Relaxed crystal structures

LaNi (Cmcm), relaxed in r2SCAN:
{"group": "Cmcm", "cell": {"a": 3.82, "b": 11.021, "c": 4.32}, "sites": [["La", "4c", 0, 0.1327, 0.25], ["Ni", "4c", 0, 0.4273, 0.25]]}
